Relaxed structures from a DFT study of an O vacancy near the interface of amorphous ZrO2 on amorphous Al2O3

They can include metastable forms and reference structures, such as a clean host or a free molecule. Learned potentials proposed many of the starting structures, and made any amorphous part.

A reaction's end (Al52HO157Zr40, charge +1), relaxed in r2SCAN:
250
Lattice="11 0 0 0 11 0 0 0 23.5601" pbc="T T T"
O 0.694 4.498 0.134
Al 3.278 7.125 0.084
Zr 0.013 6.547 0.162
Zr 4.611 2.235 0.414
Zr 1.098 9.45 0.366
O 9.595 3.085 0.513
O 3.724 5.397 0.548
O 7.047 7.219 0.545
O 2.301 0.13 0.577
Zr 8.116 1.771 0.818
O 10.064 8.274 1.036
Zr 8.005 8.9 1.047
Zr 4.459 9.971 1.059
O 1.64 7.543 1.291
O 4.354 7.762 1.431
O 8.582 10.915 1.421
O 7.433 4.954 1.589
O 0.834 1.923 1.655
O 6.291 9.804 1.77
Zr 5.354 5.776 1.863
O 4.324 1.045 1.989
O 4.992 3.644 2.001
Zr 10.99 3.782 2.14
O 10.2 5.847 2.11
O 0.734 9.81 2.38
O 6.953 1.585 2.593
Zr 2.067 0.577 2.756
O 3.318 9.842 2.758
O 1.625 4.308 3.027
Zr 10.624 8.062 3.034
O 8.48 8.915 3.108
Zr 2.966 7.902 3.282
Zr 8.298 5.329 3.378
O 3.934 6.12 3.372
O 6.64 6.677 3.377
Zr 7.426 10.753 3.461
Zr 5.18 2.343 3.57
O 9.494 3.586 3.567
O 1.225 7.075 3.922
O 3.288 1.571 4.109
O 9.081 0.738 4.178
O 6.949 3.904 4.204
O 9.381 6.951 4.387
O 0.974 0.736 4.465
O 6.016 9.532 4.45
Zr 2.672 4.935 4.566
O 4.409 3.861 4.695
Zr 7.444 7.922 4.866
Zr 8.352 2.493 5.011
O 10.875 8.967 4.956
O 6.489 1.422 5.153
O 3.414 8.283 5.269
Zr 10.402 10.836 5.503
O 1.776 3.366 5.613
O 8.428 9.702 5.614
O 7.513 5.969 5.705
Zr 2.347 1.398 5.966
Zr 5.849 4.696 5.962
Zr 10.901 7.135 6.02
O 1.591 5.882 6.106
Zr 4.785 9.453 6.144
O 4.164 0.414 6.282
O 10.035 1.977 6.28
O 10.17 5.164 6.266
O 4.175 5.858 6.405
O 7.68 3.456 6.706
O 6.504 8.306 6.665
O 1.316 10.852 6.77
O 4.844 3.256 7.203
Zr 0.707 4.111 7.161
Zr 5.762 1.43 7.436
O 1.108 8.085 7.404
Zr 8.476 5.257 7.529
Zr 2.923 6.93 7.503
O 9.374 7.327 7.631
Zr 7.818 9.7 7.564
O 9.929 10.454 7.562
O 7.791 0.815 7.667
O 1.553 2.333 7.908
O 5.826 10.357 7.918
O 6.408 5.31 7.968
O 3.76 8.733 7.999
Zr 9.567 1.616 8.255
O 9.992 3.75 8.418
Zr 0.745 9.861 8.422
O 1.513 5.519 8.492
O 3.979 1.006 8.871
Zr 5.083 4.255 9.031
O 6.167 2.455 9.227
O 0.01 0.734 9.526
O 4.021 6.11 9.458
O 8.407 9.29 9.488
Zr 4.332 10.064 9.544
O 8.572 5.606 9.561
Zr 2.244 1.774 9.768
O 3.196 3.651 9.752
O 2.188 10.414 9.82
Zr 9.469 7.458 9.883
O 0.12 8.671 10.023
O 8.942 2.176 10.133
O 5.786 8.501 10.226
Zr 2.049 5.317 10.372
O 0.801 3.697 10.606
Zr 9.59 4.073 10.601
O 5.876 10.985 10.646
O 2.293 7.311 10.719
Zr 5.637 1.909 11.117
O 5.572 4.072 11.084
O 10.644 6.056 11.051
Zr 4.433 7.316 11.142
Zr 7.308 9.63 11.194
O 3.715 1.606 11.441
Zr 10.183 0.902 11.476
O 3.691 9.204 11.467
O 8.473 7.845 11.596
Zr 1.559 9.071 11.568
O 1.299 1.465 11.761
O 8.226 0.359 11.955
O 8.257 4.465 12.13
O 6.161 6.555 12.249
O 10.194 2.786 12.29
Al 6.546 4.831 12.276
O 10.929 10.148 12.291
Al 0.901 3.223 12.359
Al 10.705 6.32 12.822
Al 2.744 1.253 12.912
O 6.477 2.108 12.958
Al 7.553 7.356 13.117
O 0.94 7.594 13.084
O 0.739 4.883 13.162
O 6.981 9.106 13.163
O 2.108 10.482 13.407
Al 8.119 1.338 13.545
O 2.239 2.945 13.531
O 9.08 6.313 13.681
Al 2.439 6.765 13.692
O 4.245 0.653 13.818
H 4.298 5.676 13.757
O 9.832 0.769 13.864
O 6.653 4.577 14.041
Al 8.44 4.551 14.143
Al 0.316 10.69 14.067
O 3.482 8.186 14.21
Al 5.637 1.501 14.412
Al 3.577 10.034 14.444
O 8.653 2.823 14.481
O 7.037 0.442 14.733
O 4.542 5.766 14.735
Al 1.579 4.134 14.827
Al 6.87 9.666 14.845
O 6.769 7.345 14.914
O 0.882 1.215 15.066
Al 10.248 2.14 15.091
O 2.025 5.875 15.234
Al 4.897 7.57 15.192
O 10.857 3.873 15.434
Al 5.574 4.496 15.402
O 5.18 9.481 15.416
O 10.824 9.657 15.409
O 5.282 2.736 15.643
O 8.239 9.173 15.844
O 8.432 5.205 15.966
O 3.104 10.836 15.967
Al 8.21 7.307 16.09
Al 2.195 1.36 16.227
O 2.406 3.21 16.163
O 9.992 7.079 16.371
O 9.678 1.233 16.512
Al 10.269 5.202 16.595
Al 9.333 10.424 16.555
Al 0.066 8.456 16.689
O 4.304 7.279 16.832
Al 2.324 6.27 16.992
O 5.896 4.877 17.11
Al 4.323 10.308 17.221
O 1.639 7.925 17.343
Al 5.547 2.345 17.427
Al 7.692 4.671 17.547
O 0.752 5.503 17.516
O 5.36 0.666 17.616
O 7.278 2.846 17.58
O 7.358 7.123 17.668
Al 8.559 1.665 17.771
O 10.35 9.682 17.824
O 8.039 10.993 17.81
O 2.498 1.551 17.934
Al 2.535 3.392 17.964
Al 5.607 7.573 17.988
O 9.589 4.386 18.1
O 3.21 5.157 18.086
O 5.511 9.29 18.155
O 2.95 10.075 18.4
O 4.417 3.138 18.611
Al 4.913 4.948 18.67
Al 6.819 10.278 18.837
Al 2.12 8.654 18.892
O 1.15 3.538 19.121
Al 0.158 5.05 19.2
O 7.626 5.116 19.286
O 9.155 2.061 19.353
O 5.307 6.565 19.366
Al 10.673 10.369 19.428
Al 2.653 0.508 19.458
Al 7.997 6.973 19.46
O 0.826 0.639 19.722
O 9.726 6.879 19.652
O 7.606 8.862 19.655
Al 8.812 3.837 19.805
O 0.679 8.992 19.861
O 1.12 6.243 20.158
O 3.049 7.911 20.162
O 6.673 0.423 20.275
Al 0.95 2.309 20.383
O 2.707 1.998 20.484
O 5.325 4.423 20.471
Al 3.944 3.201 20.6
Al -0.001 7.551 20.605
O 9.427 10.77 20.579
Al 8.242 1.263 20.72
O 10.261 4.248 20.739
O 3.717 10.631 20.762
Al 2.683 6.306 21.009
O 7.821 3.031 21.068
Al 5.706 6.083 21.189
O 7.249 6.975 21.18
O 2.955 4.521 21.348
Al 5.248 0.276 21.449
Al 7.217 8.72 21.367
Al 3.94 8.874 21.39
O 5.036 2.214 21.611
O 5.633 9.366 21.702
Al 6.356 3.454 21.853
O 4.304 6.946 21.947
O 0.403 2.395 22.094
O 0.051 8.065 22.31
Al 9.495 10.609 22.329
O 8.426 0.991 22.496
Al 10.315 3.843 22.548
O 6.359 5.066 22.601
O 8.363 9.276 22.589
O 1.929 6.347 22.663
O 9.384 5.496 22.94
O 3.085 8.914 23.048
Al 2.461 4.537 23.116
O 0.034 10.949 23.073
O 5.074 0.334 23.233
O 2.727 2.761 23.434
Al 1.238 1.514 23.48
O 6.559 2.692 23.512
Al 7.722 5.697 23.523

A reaction's end (Al52HO157Zr40, charge +1), relaxed in r2SCAN:
250
Lattice="11 0 0 0 11 0 0 0 23.5601" pbc="T T T"
O 0.69 4.493 0.133
Al 3.274 7.121 0.095
Zr 0.011 6.543 0.159
Zr 4.611 2.221 0.412
Zr 1.101 9.447 0.369
O 9.594 3.08 0.513
O 7.054 7.231 0.517
O 2.304 0.128 0.582
O 3.72 5.393 0.559
Zr 8.117 1.768 0.816
O 10.074 8.272 1.043
Zr 8.016 8.896 1.062
Zr 4.468 9.964 1.065
O 1.641 7.544 1.295
O 4.359 7.755 1.438
O 8.588 10.915 1.431
O 7.436 4.965 1.578
O 0.834 1.917 1.661
O 6.3 9.799 1.776
Zr 5.357 5.763 1.861
O 4.335 1.035 1.99
O 4.997 3.635 2
Zr 10.999 3.78 2.139
O 10.205 5.845 2.112
O 0.738 9.813 2.382
O 6.965 1.585 2.599
Zr 2.071 0.571 2.761
O 3.325 9.837 2.767
O 1.633 4.307 3.028
Zr 10.647 8.058 3.038
O 8.497 8.921 3.118
Zr 2.987 7.896 3.293
Zr 8.31 5.335 3.367
O 3.952 6.112 3.38
O 6.658 6.684 3.371
Zr 7.446 10.758 3.462
Zr 5.188 2.338 3.572
O 9.506 3.588 3.568
O 1.248 7.074 3.92
O 3.297 1.566 4.11
O 9.091 0.739 4.207
O 6.967 3.911 4.202
O 9.397 6.953 4.389
O 0.986 0.727 4.476
O 6.037 9.544 4.456
Zr 2.683 4.928 4.569
O 4.423 3.855 4.694
Zr 7.459 7.925 4.871
Zr 8.374 2.504 5.021
O 10.897 8.965 4.962
O 6.502 1.437 5.167
O 3.435 8.273 5.287
Zr 10.421 10.827 5.523
O 1.789 3.359 5.613
O 8.456 9.689 5.633
O 7.523 5.979 5.711
Zr 2.359 1.392 5.973
Zr 5.868 4.701 5.955
Zr 10.902 7.137 6.037
O 1.592 5.877 6.103
Zr 4.806 9.465 6.147
O 4.18 0.424 6.287
O 10.063 2.002 6.294
O 10.165 5.163 6.267
O 4.182 5.851 6.392
O 7.684 3.462 6.711
O 6.517 8.315 6.672
O 1.332 10.848 6.787
Zr 0.697 4.099 7.146
O 4.862 3.264 7.199
Zr 5.796 1.449 7.426
O 1.12 8.089 7.409
Zr 8.486 5.267 7.548
Zr 2.94 6.948 7.478
O 9.393 7.328 7.645
Zr 7.838 9.702 7.578
O 9.951 10.456 7.578
O 7.82 0.821 7.669
O 1.552 2.333 7.913
O 5.846 10.377 7.913
O 6.424 5.323 7.969
O 3.77 8.75 7.99
Zr 9.593 1.621 8.27
O 9.996 3.759 8.434
O 1.487 5.53 8.481
Zr 0.768 9.859 8.455
O 4.009 1.044 8.876
Zr 5.096 4.26 9.019
O 6.202 2.478 9.23
O 4.043 6.122 9.411
O 0.03 0.731 9.54
O 8.435 9.301 9.504
Zr 4.335 10.1 9.524
O 8.599 5.619 9.58
O 3.205 3.668 9.729
Zr 2.244 1.777 9.773
O 2.216 10.442 9.816
Zr 9.5 7.461 9.918
O 8.97 2.173 10.148
O 5.801 8.499 10.146
O 0.16 8.66 10.059
Zr 2.066 5.33 10.32
O 0.831 3.701 10.618
Zr 9.595 4.076 10.63
O 2.345 7.311 10.691
O 5.877 10.983 10.662
Zr 5.634 1.923 11.106
O 5.523 4.097 11.092
O 10.675 6.06 11.1
Zr 4.519 7.348 11.078
Zr 7.329 9.655 11.203
O 3.715 1.62 11.44
O 3.733 9.208 11.435
Zr 10.206 0.892 11.491
O 8.47 7.859 11.601
Zr 1.603 9.006 11.645
O 1.305 1.455 11.77
O 8.232 0.362 11.95
O 8.219 4.463 12.123
O 6.156 6.586 12.215
O 10.209 2.789 12.294
Al 6.508 4.846 12.287
O 10.947 10.117 12.309
Al 0.926 3.207 12.366
H 3.284 5.912 12.389
Al 2.76 1.24 12.916
O 6.472 2.133 12.939
Al 10.813 6.293 12.88
Al 7.57 7.359 13.123
O 1.148 7.485 13.121
O 0.794 4.83 13.196
O 6.981 9.116 13.163
O 2.124 10.474 13.398
Al 8.112 1.364 13.53
O 2.258 2.912 13.55
O 9.132 6.303 13.67
O 4.257 0.653 13.822
O 9.83 0.776 13.847
Al 2.707 6.636 13.886
O 6.618 4.652 14.047
Al 8.405 4.574 14.148
O 3.584 8.203 14.097
Al 0.32 10.693 14.075
Al 5.624 1.55 14.416
Al 3.602 10.03 14.431
O 8.643 2.844 14.463
O 4.372 5.882 14.637
O 7.033 0.483 14.718
Al 6.864 9.713 14.837
Al 1.553 4.082 14.858
O 6.792 7.32 14.894
O 0.861 1.208 15.079
Al 10.225 2.14 15.093
Al 4.933 7.549 15.173
Al 5.396 4.639 15.308
O 1.951 5.825 15.304
O 5.192 9.497 15.42
O 10.813 9.651 15.402
O 5.209 2.848 15.549
O 10.838 3.852 15.464
O 8.226 9.183 15.827
O 8.422 5.219 15.963
O 3.045 10.771 15.951
Al 8.203 7.314 16.093
Al 2.186 1.32 16.239
O 2.39 3.18 16.187
O 9.98 7.083 16.378
O 9.624 1.226 16.493
Al 9.318 10.422 16.549
Al 10.231 5.188 16.611
Al 0.054 8.458 16.687
O 4.338 7.373 16.836
Al 2.229 6.237 17.039
O 5.838 4.896 17.061
Al 4.339 10.3 17.177
Al 5.481 2.424 17.319
O 1.621 7.915 17.348
O 5.264 0.752 17.376
O 7.227 2.846 17.524
Al 7.632 4.652 17.5
O 0.687 5.496 17.564
Al 8.491 1.655 17.745
O 7.354 7.155 17.674
O 10.339 9.691 17.818
O 8.013 10.971 17.811
O 2.455 1.526 17.947
Al 2.514 3.369 17.983
Al 5.613 7.629 18.002
O 9.545 4.35 18.093
O 3.174 5.174 18.102
O 5.548 9.358 18.195
O 2.976 10.061 18.399
O 4.385 3.155 18.59
Al 4.891 4.977 18.644
Al 2.127 8.651 18.886
Al 6.91 10.208 18.911
O 1.13 3.532 19.143
Al 0.111 5.038 19.236
O 7.582 5.099 19.247
O 9.098 2.043 19.325
O 5.305 6.587 19.366
Al 10.671 10.363 19.426
Al 2.658 0.489 19.458
Al 7.993 6.928 19.459
O 9.727 6.814 19.657
O 7.66 8.809 19.709
O 0.831 0.616 19.753
Al 8.775 3.819 19.772
O 0.664 8.97 19.841
O 1.106 6.216 20.186
O 3.031 7.901 20.171
O 6.671 0.405 20.273
Al 0.962 2.291 20.393
O 2.717 1.987 20.478
O 5.314 4.424 20.456
Al 3.946 3.2 20.586
Al 10.992 7.534 20.6
O 9.418 10.768 20.572
Al 8.23 1.263 20.719
O 10.215 4.223 20.737
O 3.714 10.614 20.773
Al 2.673 6.294 21.016
O 7.801 3.027 21.061
Al 5.688 6.069 21.185
O 7.255 6.922 21.196
Al 5.248 0.259 21.446
O 2.956 4.511 21.358
Al 7.225 8.663 21.415
Al 3.939 8.858 21.393
O 5.032 2.206 21.605
O 5.641 9.341 21.693
Al 6.344 3.447 21.853
O 4.298 6.94 21.951
O 0.407 2.393 22.097
O 0.043 8.057 22.304
Al 9.497 10.606 22.322
O 8.428 0.987 22.494
Al 10.305 3.837 22.543
O 6.328 5.052 22.613
O 8.374 9.27 22.603
O 1.929 6.341 22.675
O 9.382 5.492 22.94
Al 2.461 4.53 23.123
O 3.089 8.908 23.056
O 0.035 10.944 23.072
O 5.08 0.319 23.23
O 2.726 2.755 23.444
Al 1.237 1.51 23.485
O 6.557 2.68 23.511
Al 7.712 5.7 23.5

A reaction's end (Al52HO157Zr40, charge +1), relaxed in r2SCAN:
250
Lattice="11 0 0 0 11 0 0 0 23.5601" pbc="T T T"
O 0.698 4.49 0.133
Al 3.274 7.118 0.089
Zr 0.014 6.538 0.158
Zr 4.618 2.219 0.409
Zr 1.107 9.44 0.363
O 9.601 3.079 0.513
O 7.049 7.23 0.516
O 2.31 0.121 0.578
O 3.717 5.392 0.557
Zr 8.124 1.763 0.824
O 10.072 8.267 1.037
Zr 8.01 8.896 1.062
Zr 4.462 9.962 1.062
O 1.649 7.535 1.286
O 4.356 7.756 1.434
O 8.582 10.909 1.434
O 0.838 1.917 1.649
O 7.435 4.967 1.576
O 6.294 9.799 1.776
Zr 5.352 5.765 1.856
O 4.328 1.038 1.988
O 4.995 3.638 1.992
Zr 10.99 3.776 2.136
O 10.204 5.843 2.108
O 0.741 9.803 2.378
O 6.953 1.587 2.595
Zr 2.067 0.572 2.751
O 3.324 9.837 2.765
O 1.626 4.307 3.021
Zr 10.63 8.058 3.032
O 8.483 8.916 3.114
Zr 2.973 7.898 3.283
Zr 8.298 5.334 3.365
O 3.94 6.117 3.377
O 6.644 6.687 3.361
Zr 7.421 10.754 3.464
Zr 5.174 2.342 3.565
O 9.486 3.587 3.558
O 1.23 7.075 3.916
O 3.281 1.571 4.103
O 9.074 0.751 4.166
O 6.939 3.915 4.195
O 9.377 6.95 4.383
O 5.999 9.532 4.444
O 0.962 0.747 4.451
Zr 2.661 4.939 4.563
O 4.396 3.856 4.692
Zr 7.433 7.925 4.86
Zr 8.338 2.502 5.001
O 10.862 8.971 4.951
O 6.477 1.429 5.149
O 3.407 8.274 5.285
Zr 10.39 10.846 5.484
O 1.759 3.374 5.609
O 8.407 9.72 5.599
O 7.495 5.98 5.7
Zr 2.335 1.411 5.956
Zr 5.833 4.699 5.955
Zr 10.879 7.139 6.02
O 1.572 5.886 6.102
Zr 4.776 9.469 6.138
O 4.149 0.43 6.286
O 10.019 1.989 6.266
O 10.151 5.167 6.261
O 4.155 5.855 6.399
O 7.656 3.465 6.7
O 6.493 8.319 6.662
O 1.299 10.867 6.75
O 4.825 3.273 7.205
Zr 0.691 4.122 7.158
Zr 5.748 1.454 7.441
O 1.099 8.101 7.385
Zr 8.454 5.268 7.52
Zr 2.913 6.954 7.476
O 9.91 10.463 7.544
O 9.363 7.338 7.62
Zr 7.803 9.715 7.557
O 7.774 0.827 7.658
O 1.534 2.344 7.907
O 5.812 10.372 7.91
O 6.385 5.329 7.958
O 3.746 8.751 7.992
Zr 9.552 1.625 8.241
O 9.972 3.76 8.41
Zr 0.721 9.874 8.395
O 1.484 5.549 8.49
O 3.968 1.035 8.878
Zr 5.066 4.285 9.034
O 6.152 2.489 9.228
O 10.989 0.741 9.512
O 8.541 5.622 9.545
O 3.985 6.147 9.473
O 8.385 9.297 9.485
Zr 4.327 10.091 9.528
O 3.176 3.678 9.742
Zr 2.223 1.808 9.775
O 2.164 10.431 9.797
Zr 9.449 7.466 9.882
O 0.105 8.681 9.991
O 8.903 2.17 10.104
O 5.766 8.511 10.218
Zr 2.019 5.34 10.36
O 5.873 0.006 10.634
O 0.797 3.694 10.601
Zr 9.547 4.066 10.583
O 2.262 7.328 10.799
O 10.616 6.029 11.019
Zr 5.614 1.931 11.118
O 5.533 4.097 11.091
Zr 4.416 7.356 11.159
Zr 7.288 9.639 11.197
O 3.688 9.256 11.434
Zr 10.154 0.895 11.455
O 3.694 1.619 11.451
Zr 1.558 9.155 11.509
O 8.465 7.855 11.604
O 1.276 1.458 11.763
O 8.208 0.362 11.952
O 8.219 4.471 12.1
O 10.148 2.764 12.248
O 6.139 6.589 12.246
Al 6.508 4.86 12.286
O 10.914 10.157 12.281
Al 0.853 3.221 12.355
Al 10.596 6.251 12.8
H 1.542 7.077 12.823
Al 2.725 1.259 12.925
O 6.453 2.115 12.953
O 0.737 7.641 12.978
Al 7.528 7.374 13.134
O 0.606 4.836 13.181
O 6.966 9.129 13.173
O 2.107 10.452 13.382
Al 8.106 1.356 13.534
O 2.205 2.958 13.517
O 9.022 6.3 13.681
O 4.215 0.666 13.853
O 9.816 0.768 13.864
Al 3.18 6.348 13.869
O 6.64 4.607 14.04
Al 0.307 10.687 14.056
Al 8.406 4.556 14.162
O 3.626 8.148 14.16
Al 5.615 1.528 14.431
Al 3.58 9.998 14.432
O 8.652 2.833 14.469
O 7.034 0.478 14.732
Al 1.537 4.084 14.846
O 4.582 5.873 14.815
O 6.817 7.371 14.934
Al 6.887 9.711 14.857
O 0.88 1.2 15.048
Al 10.234 2.127 15.096
O 2.084 5.783 15.231
Al 4.991 7.608 15.276
Al 5.542 4.575 15.394
O 10.826 9.653 15.4
O 10.841 3.839 15.478
O 5.213 9.517 15.461
O 5.266 2.813 15.605
O 8.252 9.199 15.854
O 8.428 5.198 15.984
O 3.045 10.741 15.961
Al 8.221 7.334 16.121
Al 2.193 1.299 16.232
O 2.392 3.154 16.163
O 9.997 7.075 16.367
O 9.67 1.228 16.519
Al 10.247 5.183 16.607
Al 9.355 10.425 16.563
Al 0.082 8.45 16.673
O 4.351 7.406 16.911
Al 2.283 6.228 16.987
O 5.905 4.876 17.129
Al 4.355 10.28 17.19
O 1.646 7.898 17.327
O 5.288 0.724 17.427
Al 5.526 2.388 17.375
O 0.731 5.486 17.517
O 7.271 2.831 17.576
Al 7.687 4.642 17.553
O 7.378 7.156 17.704
Al 8.548 1.654 17.781
O 10.374 9.675 17.821
O 8.06 10.975 17.843
O 2.479 1.515 17.939
Al 2.538 3.357 17.958
O 9.585 4.36 18.109
O 3.211 5.155 18.067
Al 5.641 7.634 18.065
O 5.572 9.359 18.231
O 2.991 10.049 18.404
O 4.403 3.139 18.607
Al 4.91 4.962 18.663
Al 2.152 8.628 18.872
Al 6.935 10.217 18.927
O 1.16 3.527 19.126
Al 0.158 5.038 19.21
O 7.635 5.103 19.291
O 9.155 2.053 19.359
O 5.323 6.567 19.398
Al 10.697 10.35 19.431
Al 2.673 0.481 19.456
Al 8.028 6.931 19.487
O 0.846 0.614 19.742
O 9.76 6.828 19.657
O 7.676 8.808 19.727
Al 8.822 3.825 19.809
O 0.702 8.966 19.843
O 1.145 6.223 20.153
O 3.065 7.895 20.164
O 6.7 0.411 20.289
Al 0.973 2.29 20.383
O 2.727 1.979 20.481
O 5.342 4.407 20.463
Al 3.96 3.187 20.585
Al 0.028 7.532 20.599
O 9.443 10.758 20.577
Al 8.263 1.262 20.735
O 10.268 4.239 20.744
O 3.734 10.614 20.772
Al 2.7 6.292 21.011
O 7.841 3.029 21.089
Al 5.705 6.059 21.201
O 7.273 6.918 21.218
O 2.976 4.508 21.35
Al 7.234 8.659 21.428
Al 3.952 8.86 21.391
Al 5.265 0.258 21.45
O 5.049 2.197 21.605
O 5.653 9.34 21.702
Al 6.363 3.438 21.855
O 4.311 6.934 21.959
O 0.414 2.386 22.091
O 0.058 8.057 22.303
Al 9.511 10.594 22.326
O 8.448 0.978 22.504
Al 10.321 3.832 22.546
O 6.335 5.041 22.623
O 8.385 9.265 22.61
O 1.932 6.335 22.66
O 9.387 5.489 22.939
O 3.091 8.905 23.048
Al 2.467 4.526 23.115
O 0.046 10.94 23.073
O 5.085 0.317 23.233
O 2.735 2.751 23.433
Al 1.247 1.505 23.476
O 6.567 2.67 23.512
Al 7.717 5.702 23.499
